Relaxed structures from a DFT study of an N dangling bond (backed by two Si) near the interface of Si3N4 on Si(001)

They can include metastable forms and reference structures, such as a clean host or a free molecule. Learned potentials proposed many of the starting structures, and made any amorphous part.

A reaction's end (H17N72Si163, net moment 1 μB), relaxed in r2SCAN:
252
Lattice="11.5491 0 0 0 11.5491 0 0.5542 0.4135 28.1478" pbc="T T T"
N 6.876 3.534 0.033
Si 6.565 8.953 0.017
N 11.42 5.014 0.107
N 6.578 10.643 0.132
H 0.085 5.998 0.228
N 4.046 3.926 0.465
N 4.17 0.232 0.579
Si 9.736 0.441 0.782
Si 9.929 4.55 0.965
Si 9.715 8.463 0.952
Si 2.487 3.446 1.133
Si 5.648 3.797 1.208
Si 2.564 11.526 1.237
Si 2.819 7.725 1.324
Si 5.659 11.413 1.406
Si 5.217 7.839 1.533
Si 9.97 2.356 2.223
Si 2.129 5.661 2.34
Si 9.767 6.386 2.381
Si 5.883 5.811 2.502
Si 9.638 10.183 2.495
Si 6 1.917 2.577
Si 2.171 9.636 2.579
Si 2.276 1.809 2.714
Si 5.718 9.673 2.928
Si 8.04 2.16 3.729
Si 0.187 6.048 3.694
Si 0.207 2.144 3.789
Si 7.872 6.047 3.769
Si 0.104 9.879 3.767
Si 3.968 5.77 3.886
Si 7.821 9.851 3.955
Si 4.155 1.932 4.058
Si 3.843 9.737 4.221
Si 0.182 4.108 5.115
Si 7.928 4.079 5.121
Si 0.167 7.92 5.145
Si 0.165 0.221 5.198
Si 7.894 0.271 5.232
Si 7.853 7.883 5.243
Si 4.048 3.929 5.306
Si 3.954 7.696 5.32
Si 4.007 0.121 5.497
Si 9.828 4.058 6.52
Si 9.809 0.179 6.604
Si 2.064 4.029 6.566
Si 6.021 4.03 6.565
Si 2.022 7.848 6.612
Si 5.932 7.839 6.603
Si 9.808 7.86 6.554
Si 2.013 0.202 6.69
Si 6.013 0.185 6.689
Si 9.81 2.15 7.921
Si 9.81 5.949 7.94
Si 5.975 2.145 7.984
Si 2.036 2.152 7.989
Si 2.054 5.932 7.961
Si 5.966 5.93 7.963
Si 2.067 9.768 7.976
Si 5.971 9.755 7.978
Si 9.806 9.769 7.955
Si 7.907 2.15 9.319
Si 4.006 2.154 9.297
Si 7.886 5.949 9.315
Si 11.709 5.935 9.339
Si 4.006 5.958 9.287
Si 7.884 9.738 9.342
Si 4.018 9.772 9.307
Si 11.684 2.151 9.352
Si 11.714 9.745 9.354
Si 4.013 0.184 10.595
Si 7.888 0.182 10.604
Si 11.714 0.176 10.627
Si 3.993 4.07 10.68
Si 7.876 4.065 10.716
Si 11.713 4.062 10.743
Si 4.011 7.846 10.699
Si 7.871 7.82 10.742
Si 11.726 7.82 10.749
Si 5.945 0.222 11.922
Si 2.101 0.204 11.959
Si 5.91 4.088 12.042
Si 9.796 11.671 11.968
Si 2.108 4.082 12.098
Si 9.794 4.073 12.092
Si 2.117 7.831 12.124
Si 5.914 7.827 12.099
Si 9.795 7.784 12.111
Si 5.876 2.127 13.309
Si 9.803 2.059 13.266
Si 2.069 9.856 13.332
Si 5.973 9.867 13.273
Si 2.142 2.103 13.351
Si 9.794 9.76 13.356
Si 2.137 5.932 13.604
Si 5.878 5.913 13.56
Si 9.799 5.918 13.595
Si 7.846 2.023 14.527
Si 11.725 2.024 14.595
Si 4.045 10.02 14.574
Si 7.856 9.735 14.676
Si 11.705 9.779 14.719
Si 4.022 2.197 14.792
Si 7.807 5.845 14.922
Si 11.759 5.924 14.991
Si 4.024 5.926 15.117
Si 7.848 11.719 15.913
Si 4.12 8.219 15.975
Si 11.632 11.729 16.023
Si 4.013 0.28 16.121
Si 7.87 3.741 16.078
Si 11.717 3.791 16.098
Si 7.775 7.865 16.148
Si 11.835 7.979 16.248
Si 3.997 3.81 16.575
H 9.606 9.789 17.112
Si 9.672 0.671 17.29
Si 9.798 3.147 17.287
Si 9.739 8.305 17.32
Si 2.359 8.681 17.4
Si 6.03 11.703 17.391
Si 1.993 11.791 17.403
Si 5.908 8.527 17.468
Si 6.176 3.217 17.647
Si 1.813 3.312 17.734
N 6.08 10.133 18.174
N 2.105 10.248 18.248
N 1.642 1.648 18.471
N 6.283 1.55 18.451
N 2.771 7.431 18.542
N 5.653 7.374 18.737
H 6.391 6.682 18.83
N 9.811 3.993 18.869
N 6.653 4.335 18.94
N 1.34 4.53 18.932
H 11.591 7.183 18.896
H 6.792 10.098 18.915
N 4.019 5.095 19.431
Si 4.177 6.829 19.411
N 11.134 9.893 19.428
Si 9.929 11.159 19.414
Si 1.357 7.335 19.545
Si 9.821 8.723 19.629
Si 8.231 4.066 19.672
Si 11.339 4.245 19.76
Si 1.245 10.155 19.798
N 10.684 0.909 20.147
Si 0.798 1.371 20.056
N 8.755 10.086 20.14
Si 6.42 1.684 20.223
Si 5.371 4.296 20.189
Si 2.472 4.889 20.27
H 10.071 1.651 20.466
N 1.645 8.736 20.543
N 7.824 2.623 20.611
N 5.103 2.699 20.694
N 0.536 2.933 20.663
N 1.752 6.333 20.818
N 1.614 11.54 20.788
H 4.005 10.279 20.87
N 9.299 7.758 20.981
H 6.14 8.668 21.033
N 8.399 5.052 21.079
N 4.162 7.17 21.181
N 10.96 5.067 21.262
N 5.989 0.555 21.498
Si 2.586 7.732 21.534
H 6.527 5.789 21.599
Si 8.361 9.22 21.628
N 5.786 5.101 21.661
Si 9.606 6.151 21.678
N 6.629 9.22 21.736
N 3.099 4.372 21.814
N 3.987 10.394 21.885
Si 11.261 3.484 22.048
Si 8.306 3.592 21.994
Si 4.879 1.786 22.154
Si 4.291 5.702 22.213
Si 2.638 11.463 22.249
Si 5.699 10.566 22.294
N 3.166 1.572 22.364
N 9.791 2.78 22.358
H 11.599 8.846 22.593
Si 2.505 3.103 22.84
N 11.319 7.982 23.05
N 2.425 8.072 23.121
N 0.826 3.062 23.23
N 8.964 9.519 23.251
N 9.308 6.412 23.413
N 8.005 3.804 23.702
N 8.226 0.934 23.848
N 5.447 2.023 23.81
Si 9.827 8.087 23.834
N 2.105 10.829 23.819
N 10.892 11.571 23.824
Si 9.123 2.382 23.88
N 4.228 5.941 23.919
Si 1.112 7.421 23.93
N 6.045 10.82 24.004
N 1.367 5.777 24.08
Si 9.337 11.113 24.152
H 4.433 7.912 24.274
Si 2.669 9.249 24.324
Si 6.607 0.873 24.435
N 3.095 3.523 24.374
H 0.6 5.25 24.486
Si 8.401 5.325 24.463
Si 2.83 5.194 24.741
N 4.301 8.817 24.715
Si 0.727 11.522 24.733
Si 11.973 2.713 24.841
N 7.05 6.298 24.881
Si 5.506 5.629 25.014
N 10.264 2.538 25.07
Si 4.477 2.785 25.06
N 1.419 8.401 25.334
Si 5.561 9.769 25.287
N 1.286 1.468 25.541
N 10.109 8.387 25.566
N 5.252 4.127 25.79
N 11.953 4.072 25.907
N 8.81 10.844 25.856
N 9.121 4.914 26.01
N 6.587 1.01 26.189
Si 10.307 3.746 26.235
N 11.968 10.678 26.164
N 3.932 1.725 26.314
N 6.988 8.837 26.288
Si 11.682 9.018 26.262
Si 8.835 9.241 26.339
Si 6.775 7.073 26.437
N 2.821 5.326 26.487
N 4.775 10.572 26.546
N 5.202 6.507 26.572
Si 2.305 1.702 26.92
Si 5.05 0.636 26.994
H 4.014 10.056 26.967
Si 8.02 11.93 27.011
Si 4.451 5.051 27.062
Si 1.425 4.561 27.154
H 10.227 3.283 27.627
Si 8.586 5.096 27.67
N 7.781 6.588 27.703
Si 12.032 11.048 27.818
N 9.04 1.32 27.92
N 2.065 3.171 27.942
H 2.983 8.319 28.045
N 11.62 9.22 28.046
N 2.05 11.886 28.014
H 7.764 2.979 28.112
H 8.393 7.321 28.054
N 8.848 9 28.06

A reaction's end (H19N72Si163, net moment 1 μB), relaxed in HSE06:
254
Lattice="11.5491 0 0 0 11.5491 0 0.5542 0.4135 28.1478" pbc="T T T"
N 6.88 3.53 0.045
Si 6.548 8.943 0.01
N 11.425 4.996 0.126
N 6.56 10.632 0.137
H 0.068 5.986 0.222
N 4.048 3.932 0.471
N 4.161 0.226 0.584
Si 9.726 0.434 0.782
Si 9.706 8.464 0.944
Si 9.926 4.542 0.966
Si 2.494 3.448 1.137
Si 5.648 3.796 1.211
Si 2.558 11.526 1.243
Si 2.822 7.721 1.349
Si 5.646 11.405 1.41
Si 5.216 7.834 1.548
Si 9.962 2.349 2.227
Si 2.131 5.654 2.347
Si 9.77 6.383 2.381
Si 5.885 5.806 2.507
Si 9.64 10.173 2.503
Si 5.994 1.911 2.578
Si 2.175 9.637 2.591
Si 2.277 1.809 2.718
Si 5.715 9.67 2.936
Si 8.035 2.156 3.731
Si 0.188 6.046 3.696
Si 0.205 2.144 3.789
Si 7.874 6.047 3.771
Si 0.107 9.876 3.772
Si 3.969 5.769 3.889
Si 7.82 9.853 3.959
Si 4.155 1.932 4.063
Si 3.843 9.74 4.232
Si 0.18 4.107 5.116
Si 7.929 4.078 5.121
Si 0.17 7.918 5.148
Si 0.165 0.222 5.199
Si 7.896 0.272 5.236
Si 7.855 7.883 5.245
Si 4.049 3.929 5.309
Si 3.957 7.695 5.32
Si 4.009 0.124 5.505
Si 9.828 4.058 6.52
Si 9.811 0.18 6.606
Si 2.064 4.031 6.565
Si 6.023 4.032 6.565
Si 2.025 7.849 6.613
Si 5.933 7.842 6.602
Si 9.811 7.861 6.554
Si 2.012 0.205 6.691
Si 6.016 0.187 6.692
Si 9.812 2.151 7.921
Si 9.813 5.95 7.938
Si 5.978 2.148 7.984
Si 2.037 2.155 7.989
Si 2.055 5.933 7.959
Si 5.969 5.932 7.961
Si 2.069 9.771 7.976
Si 5.975 9.757 7.978
Si 9.809 9.771 7.955
Si 4.008 2.158 9.294
Si 7.91 2.154 9.318
Si 11.711 5.939 9.337
Si 4.009 5.962 9.282
Si 7.89 5.953 9.312
Si 7.887 9.741 9.341
Si 4.02 9.775 9.305
Si 11.685 2.154 9.352
Si 11.717 9.747 9.353
Si 4.017 0.188 10.591
Si 7.892 0.186 10.601
Si 11.717 0.179 10.626
Si 3.997 4.075 10.675
Si 7.881 4.069 10.713
Si 11.716 4.066 10.74
Si 4.014 7.849 10.696
Si 7.874 7.823 10.739
Si 11.729 7.823 10.748
Si 5.949 0.227 11.917
Si 2.105 0.209 11.954
Si 5.914 4.093 12.034
Si 9.798 11.676 11.966
Si 2.112 4.087 12.092
Si 9.797 4.08 12.089
Si 2.121 7.834 12.12
Si 5.918 7.829 12.095
Si 9.797 7.789 12.109
Si 2.147 2.109 13.345
Si 5.881 2.134 13.3
Si 9.807 2.066 13.261
Si 2.074 9.86 13.325
Si 5.979 9.871 13.266
Si 9.795 9.765 13.353
Si 2.141 5.936 13.598
Si 5.883 5.915 13.553
Si 9.802 5.924 13.592
Si 7.85 2.033 14.52
Si 11.73 2.033 14.588
Si 4.051 10.023 14.563
Si 7.858 9.74 14.674
Si 11.709 9.786 14.71
Si 4.029 2.204 14.782
Si 7.809 5.847 14.919
Si 11.762 5.933 14.984
Si 4.03 5.923 15.108
Si 7.849 11.73 15.904
Si 4.127 8.218 15.96
Si 11.642 11.736 16.011
Si 4.026 0.286 16.107
Si 7.869 3.743 16.078
Si 11.719 3.799 16.091
Si 7.778 7.869 16.142
Si 11.84 7.989 16.24
Si 4.002 3.814 16.567
H 9.599 9.808 17.085
Si 9.68 0.682 17.264
Si 9.802 3.152 17.283
Si 9.745 8.325 17.304
Si 2.368 8.684 17.381
Si 6.036 11.712 17.385
Si 2.008 11.798 17.381
Si 5.907 8.532 17.459
Si 6.176 3.217 17.652
Si 1.818 3.32 17.723
N 6.092 10.137 18.155
N 2.137 10.253 18.22
N 1.659 1.657 18.446
N 6.279 1.556 18.454
N 2.774 7.428 18.52
N 5.643 7.383 18.729
H 6.386 6.7 18.833
N 9.813 3.989 18.865
N 6.653 4.335 18.941
N 1.34 4.525 18.929
H 11.593 7.189 18.858
H 6.806 10.1 18.89
N 11.164 9.885 19.329
N 4.019 5.095 19.427
Si 4.171 6.83 19.405
Si 9.962 11.154 19.366
Si 1.36 7.335 19.515
Si 9.848 8.724 19.614
Si 8.233 4.066 19.671
Si 11.341 4.236 19.759
Si 1.267 10.16 19.756
Si 0.828 1.374 20.024
N 10.721 0.901 20.1
N 8.807 10.089 20.133
Si 6.418 1.699 20.225
Si 5.371 4.303 20.191
Si 2.47 4.894 20.262
H 10.114 1.612 20.491
N 1.646 8.736 20.51
N 7.823 2.632 20.611
N 5.105 2.709 20.703
N 0.545 2.926 20.658
N 1.659 11.549 20.744
N 1.741 6.337 20.797
H 4.009 10.266 20.883
N 9.328 7.769 20.98
H 6.181 8.707 21.009
N 8.406 5.054 21.076
N 4.146 7.171 21.174
N 10.96 5.052 21.264
N 5.993 0.572 21.504
Si 2.569 7.731 21.517
H 6.528 5.792 21.6
Si 8.397 9.236 21.624
N 5.781 5.114 21.657
Si 9.614 6.154 21.683
N 6.662 9.254 21.719
H 11.193 10.107 21.658
N 3.094 4.38 21.809
N 4 10.404 21.893
Si 11.263 3.471 22.042
Si 8.32 3.594 21.989
Si 4.882 1.791 22.16
Si 4.282 5.707 22.206
Si 2.645 11.472 22.231
N 9.793 2.758 22.348
Si 5.713 10.58 22.293
H 11.149 10.56 22.259
N 3.169 1.578 22.36
H 11.573 8.751 22.555
Si 2.504 3.107 22.834
N 11.303 7.912 23.062
N 2.404 8.076 23.105
N 0.828 3.063 23.229
N 8.971 9.521 23.266
N 9.273 6.412 23.41
N 8.019 3.798 23.694
N 5.443 2.018 23.819
Si 9.817 8.075 23.84
N 2.079 10.842 23.796
N 8.22 0.934 23.872
Si 9.131 2.375 23.877
N 4.224 5.94 23.915
Si 1.112 7.405 23.933
N 10.864 11.618 23.883
N 6.048 10.818 24.007
N 1.382 5.768 24.096
Si 9.317 11.114 24.187
H 4.404 7.922 24.277
Si 2.645 9.261 24.3
Si 6.6 0.87 24.447
N 3.094 3.515 24.373
H 0.618 5.243 24.505
Si 8.393 5.317 24.463
Si 2.841 5.183 24.747
N 4.277 8.834 24.704
Si 0.728 11.54 24.747
Si 11.977 2.724 24.843
N 7.041 6.282 24.895
Si 5.494 5.627 25.016
N 10.27 2.562 25.063
Si 4.47 2.776 25.066
N 1.407 8.409 25.319
Si 5.547 9.77 25.284
N 1.284 1.477 25.552
N 10.101 8.39 25.569
N 5.236 4.125 25.791
N 11.955 4.076 25.915
N 8.794 10.835 25.875
N 9.117 4.92 26.012
N 6.577 1.002 26.199
Si 10.307 3.756 26.236
N 11.979 10.68 26.166
N 3.928 1.717 26.321
N 6.978 8.827 26.292
Si 11.673 9.025 26.251
Si 8.823 9.23 26.346
Si 6.766 7.062 26.442
N 2.821 5.318 26.494
N 5.192 6.503 26.569
N 4.774 10.562 26.554
Si 2.304 1.702 26.932
Si 5.044 0.625 27.002
H 4.002 10.052 26.956
Si 8.004 11.921 27.026
Si 4.446 5.045 27.066
Si 1.428 4.554 27.163
H 10.212 3.273 27.625
Si 8.581 5.094 27.671
N 7.767 6.581 27.714
Si 12.025 11.045 27.82
N 9.025 1.307 27.935
N 2.072 3.169 27.952
N 11.604 9.227 28.036
N 2.036 11.889 28.027
H 7.768 2.976 28.126
H 8.374 7.317 28.063
H 2.987 8.318 28.072
N 8.833 8.989 28.064

A reaction's end (H19N72Si163, net moment 1 μB), relaxed in HSE06:
254
Lattice="11.5491 0 0 0 11.5491 0 0.5542 0.4135 28.1478" pbc="T T T"
N 6.87 3.528 0.039
Si 6.554 8.941 0.032
N 11.413 5.007 0.111
N 6.546 10.628 0.122
H 0.094 5.98 0.262
N 4.045 3.94 0.47
N 4.155 0.219 0.575
Si 9.708 0.45 0.803
Si 9.925 4.548 0.981
Si 9.714 8.469 0.965
Si 2.491 3.462 1.147
Si 5.646 3.799 1.217
Si 2.549 11.519 1.239
Si 2.821 7.722 1.35
Si 5.641 11.406 1.412
Si 5.213 7.83 1.557
Si 9.964 2.362 2.219
Si 2.13 5.658 2.349
Si 9.774 6.387 2.372
Si 5.889 5.805 2.514
Si 9.633 10.202 2.485
Si 5.99 1.912 2.577
Si 2.17 9.64 2.586
Si 2.271 1.805 2.707
Si 5.717 9.676 2.934
Si 8.035 2.158 3.726
Si 0.186 6.053 3.702
Si 0.201 2.147 3.788
Si 7.879 6.05 3.773
Si 0.102 9.882 3.77
Si 3.969 5.771 3.89
Si 7.827 9.848 3.956
Si 4.148 1.93 4.059
Si 3.844 9.737 4.228
Si 0.182 4.108 5.111
Si 7.93 4.077 5.117
Si 0.17 7.925 5.142
Si 0.165 0.224 5.195
Si 7.895 0.27 5.228
Si 7.855 7.886 5.243
Si 4.048 3.927 5.304
Si 3.952 7.699 5.319
Si 4.007 0.124 5.5
Si 9.828 4.058 6.518
Si 9.81 0.18 6.603
Si 2.062 4.032 6.563
Si 6.022 4.032 6.561
Si 2.023 7.847 6.613
Si 5.932 7.839 6.6
Si 9.812 7.859 6.554
Si 2.012 0.204 6.69
Si 6.016 0.187 6.688
Si 9.812 2.151 7.918
Si 9.813 5.949 7.937
Si 5.979 2.149 7.982
Si 2.038 2.155 7.987
Si 2.054 5.933 7.959
Si 5.969 5.932 7.959
Si 2.067 9.768 7.975
Si 5.973 9.756 7.975
Si 9.807 9.768 7.952
Si 4.008 2.157 9.294
Si 7.911 2.152 9.318
Si 7.888 5.95 9.312
Si 11.711 5.934 9.338
Si 4.009 5.958 9.284
Si 7.886 9.74 9.341
Si 4.02 9.775 9.305
Si 11.686 2.153 9.351
Si 11.717 9.746 9.353
Si 4.018 0.187 10.593
Si 7.892 0.185 10.602
Si 11.716 0.177 10.626
Si 3.999 4.073 10.679
Si 7.882 4.069 10.715
Si 11.716 4.063 10.743
Si 4.015 7.847 10.697
Si 7.873 7.82 10.74
Si 11.727 7.819 10.747
Si 5.95 0.225 11.92
Si 2.105 0.206 11.955
Si 5.915 4.088 12.04
Si 9.798 11.674 11.966
Si 2.112 4.082 12.095
Si 9.798 4.075 12.092
Si 2.12 7.832 12.12
Si 5.918 7.829 12.099
Si 9.796 7.786 12.109
Si 2.148 2.105 13.35
Si 5.883 2.129 13.309
Si 9.808 2.062 13.265
Si 2.075 9.858 13.327
Si 5.979 9.872 13.274
Si 9.795 9.761 13.354
Si 2.142 5.932 13.599
Si 5.883 5.913 13.558
Si 9.802 5.921 13.594
Si 7.855 2.026 14.525
Si 11.73 2.028 14.59
Si 4.049 10.022 14.568
Si 7.862 9.741 14.678
Si 11.709 9.782 14.709
Si 4.028 2.194 14.786
Si 7.812 5.847 14.921
Si 11.764 5.929 14.985
Si 4.028 5.922 15.111
Si 7.849 11.726 15.918
Si 4.124 8.218 15.967
Si 11.648 11.729 16.014
Si 4.02 0.281 16.12
Si 7.868 3.741 16.079
Si 11.722 3.794 16.095
Si 7.773 7.87 16.146
Si 11.844 7.984 16.241
Si 4.001 3.805 16.569
H 9.615 9.808 17.116
Si 9.688 0.685 17.267
Si 9.802 3.155 17.28
Si 9.747 8.318 17.298
Si 2.363 8.682 17.389
Si 6.033 11.706 17.388
Si 1.999 11.791 17.39
Si 5.906 8.533 17.463
Si 6.175 3.214 17.648
Si 1.815 3.312 17.728
N 6.086 10.135 18.169
N 2.123 10.25 18.244
N 1.64 1.645 18.467
N 6.281 1.553 18.458
N 2.775 7.431 18.537
N 5.65 7.382 18.738
H 6.38 6.68 18.811
N 9.814 3.993 18.87
N 6.656 4.333 18.944
N 1.344 4.522 18.94
H 11.59 7.193 18.877
H 6.821 10.097 18.884
N 4.024 5.099 19.433
Si 4.178 6.833 19.408
N 11.151 9.886 19.391
Si 9.944 11.152 19.372
Si 1.362 7.333 19.526
Si 9.836 8.711 19.608
Si 8.235 4.066 19.669
Si 11.339 4.242 19.758
Si 1.263 10.152 19.776
Si 0.804 1.368 20.031
N 8.779 10.075 20.114
N 10.695 0.867 20.187
Si 6.423 1.698 20.218
Si 5.378 4.305 20.19
Si 2.477 4.896 20.261
H 10.076 1.64 20.402
N 1.645 8.732 20.531
N 7.833 2.625 20.612
N 5.114 2.711 20.706
N 0.517 2.92 20.654
N 1.744 6.334 20.808
N 1.623 11.541 20.785
H 4.012 10.246 20.885
N 9.317 7.764 20.985
H 6.163 8.693 21.022
N 8.405 5.049 21.082
N 4.153 7.17 21.181
N 10.958 5.056 21.269
N 6.003 0.573 21.508
Si 2.575 7.722 21.524
H 6.529 5.793 21.603
Si 8.38 9.226 21.6
H 11.112 10.155 21.625
N 5.787 5.11 21.661
Si 9.608 6.15 21.686
N 6.651 9.242 21.726
N 3.097 4.378 21.809
N 4.005 10.406 21.892
Si 11.258 3.477 22.04
Si 8.318 3.588 21.989
Si 4.895 1.798 22.16
Si 4.288 5.704 22.207
Si 2.665 11.479 22.225
Si 5.719 10.583 22.292
N 3.181 1.579 22.36
N 9.794 2.761 22.371
H 11.578 8.733 22.492
Si 2.513 3.11 22.831
H 11.023 11.559 22.829
N 11.306 7.932 23.057
N 2.407 8.082 23.11
N 0.831 3.045 23.215
N 8.98 9.537 23.24
N 9.277 6.415 23.416
N 8.011 3.803 23.699
N 5.447 2.027 23.82
Si 9.82 8.075 23.835
N 2.092 10.847 23.796
N 10.888 11.548 23.838
N 8.23 0.941 23.871
Si 9.12 2.407 23.899
N 4.225 5.943 23.914
Si 1.112 7.422 23.939
N 6.066 10.818 24.004
N 1.375 5.783 24.105
H 4.424 7.927 24.249
Si 9.233 11.078 24.194
Si 2.663 9.256 24.305
Si 6.595 0.877 24.45
N 3.088 3.52 24.374
H 0.617 5.27 24.542
Si 8.394 5.318 24.478
N 4.296 8.833 24.688
Si 11.998 2.749 24.84
Si 2.84 5.193 24.751
Si 0.804 11.547 24.779
N 7.045 6.285 24.895
Si 5.494 5.635 25.02
N 10.292 2.526 25.064
Si 4.47 2.785 25.071
N 1.404 8.442 25.319
Si 5.56 9.768 25.286
N 1.301 1.489 25.539
N 10.099 8.398 25.556
N 5.233 4.134 25.791
N 11.956 4.085 25.908
N 8.806 10.829 25.864
N 9.119 4.886 26.012
N 6.579 1 26.192
N 11.901 10.717 26.151
N 3.931 1.72 26.316
Si 10.314 3.727 26.25
N 6.983 8.831 26.285
Si 11.663 9.043 26.257
Si 6.771 7.065 26.446
Si 8.819 9.219 26.358
N 2.82 5.33 26.492
N 4.758 10.569 26.527
N 5.194 6.511 26.567
Si 2.314 1.713 26.946
Si 5.043 0.623 27.004
H 4.035 10.033 26.982
Si 8 11.929 27.038
Si 4.445 5.055 27.073
Si 1.426 4.566 27.167
H 10.253 3.243 27.631
Si 8.587 5.08 27.68
N 7.789 6.578 27.696
Si 11.997 11.075 27.828
N 9.03 1.316 27.91
N 2.073 3.177 27.944
N 11.597 9.252 28.023
N 2.035 11.884 28.003
H 7.763 2.975 28.133
H 8.381 7.31 28.075
H 2.994 8.321 28.068
N 8.837 8.993 28.065
